Relaxed structures: Ibam SiS2(010) on F-43m GaAs(100)

1 cell of SiS2(010) on 2 of GaAs(100), with [100] along [001]; the film is strained by +2.3% and +1.3% in the plane and −2.2% along its normal. The learned potential PET-MAD placed the film on the substrate, for up to three pairs of terminations. DFT then relaxed up to 6 Å on each side of the interface, with the rest of the substrate held and the rest of the film rigid, and the same atoms of each slab alone.

The interface (16 As, 16 Ga, 16 S and 8 Si atoms), relaxed in r2SCAN+rVV10:
56
Lattice="3.9949 3.9949 0 -3.9949 3.9949 0 0 0 53.76" pbc="T T F"
Ga -3.994 3.994 7.337
As -0.006 2.286 7.432
As -0.003 5.702 7.432
Ga 1.994 1.995 8.94
Ga 1.993 5.991 8.939
As -2 3.992 10.387
As 1.999 3.991 10.386
Ga 0 0 11.795
Ga 0 3.995 11.795
As 0 1.998 13.207
As 0 5.992 13.207
Ga -1.998 1.998 14.619
Ga 1.998 1.998 14.619
As -1.998 3.995 16.032
As 1.997 3.995 16.032
Ga 0 0 17.444
Ga 0 3.995 17.444
As 0 1.998 18.857
As 0 5.992 18.857
Ga -1.998 1.998 20.269
Ga 1.998 1.998 20.269
As -1.998 3.995 21.681
As 1.997 3.995 21.681
Ga -0.001 0.003 23.098
Ga -0.001 3.997 23.086
As 0.002 2.008 24.502
As -0.011 5.988 24.502
Ga 1.992 2.001 25.948
Ga 1.992 5.997 25.918
As -2.298 3.979 27.433
As 2.284 4.021 27.434
Ga -0.007 3.994 27.66
S 0.107 2.192 30.157
S -0.172 5.859 30.157
Si 1.966 2.028 31.226
Si -0.033 4.026 31.274
S 1.802 3.843 32.355
S -1.869 4.208 32.354
S -0.225 1.875 34.799
S 0.119 6.215 34.796
Si 3.939 4.043 35.904
Si 1.944 6.042 35.903
S -2.227 3.87 37.011
S 2.113 4.216 37.006
S 0.119 2.22 39.44
S -0.225 5.87 39.443
Si 1.944 2.047 40.547
Si -0.056 4.043 40.548
S 1.768 3.87 41.654
S -1.882 4.216 41.65
S -0.24 1.861 44.163
S 0.125 6.22 44.164
Si 3.936 4.04 45.285
Si 1.939 6.037 45.285
S -2.251 3.845 46.427
S 2.129 4.23 46.418

The strained slab of Ibam SiS2(010) alone (16 S and 8 Si atoms), relaxed in r2SCAN+rVV10:
24
Lattice="3.9949 3.9949 0 -3.9949 3.9949 0 0 0 30.24" pbc="T T F"
S 0.12 2.25 6.917
S -0.265 5.86 6.916
Si 1.925 2.057 8.053
Si -0.073 4.056 8.054
S 1.744 3.874 9.175
S -1.889 4.236 9.174
S -0.243 1.888 11.696
S 0.101 6.227 11.693
Si 3.921 4.055 12.801
Si 1.926 6.054 12.8
S -2.245 3.882 13.907
S 2.095 4.228 13.903
S 0.101 2.232 16.337
S -0.243 5.883 16.34
Si 1.926 2.059 17.444
Si -0.074 4.055 17.445
S -1.9 4.228 18.547
S 1.75 3.883 18.551
S -0.258 1.873 21.061
S 0.107 6.233 21.061
Si 3.918 4.052 22.182
Si 1.921 6.049 22.182
S -2.269 3.857 23.324
S 2.111 4.242 23.315

The interface (16 As, 16 Ga, 16 S and 8 Si atoms), relaxed in r2SCAN+rVV10:
56
Lattice="3.9949 3.9949 0 -3.9949 3.9949 0 0 0 56" pbc="T T F"
As 0.002 5.972 7.014
Ga -1.498 5.989 8.799
Ga 1.494 5.989 8.806
As -1.999 3.994 10.126
As 1.998 3.991 10.127
Ga 0 0.022 11.559
Ga -0.001 3.974 11.558
As 0 1.998 12.974
As 0 5.992 12.974
Ga -1.998 1.998 14.386
Ga 1.998 1.998 14.386
As -1.998 3.995 15.799
As 1.997 3.995 15.799
Ga 0 0 17.211
Ga 0 3.995 17.211
As 0 1.998 18.623
As 0 5.992 18.623
Ga -1.998 1.998 20.036
Ga 1.998 1.998 20.036
As -1.998 3.995 21.448
As 1.997 3.995 21.448
Ga 0 0 22.861
Ga 0 3.995 22.861
As -0.002 1.998 24.277
As -0.001 5.992 24.262
Ga -1.982 5.989 25.681
Ga 1.978 5.994 25.682
As -2 3.995 27.118
As 1.996 3.992 27.109
Ga -0.007 0.506 28.449
Ga 0.003 3.488 28.448
As 0.003 1.998 30.229
S -2.6 3.575 32.547
S 1.778 3.96 32.687
Si 3.629 3.815 33.749
Si 1.633 5.809 33.748
S -0.506 1.677 34.813
S -0.155 6.021 34.909
S 1.501 3.671 37.323
S -2.15 4.016 37.321
Si 1.671 1.844 38.428
Si -0.325 3.842 38.427
S -0.156 2.017 39.531
S -0.501 5.666 39.535
S -2.494 3.671 41.967
S 1.845 4.016 41.965
Si 3.67 3.842 43.071
Si 1.671 5.839 43.072
S -0.501 1.671 44.179
S -0.156 6.012 44.175
S 1.486 3.656 46.688
S -2.143 4.021 46.689
Si 1.668 1.841 47.81
Si -0.329 3.837 47.809
S -0.14 2.031 48.942
S -0.525 5.64 48.952
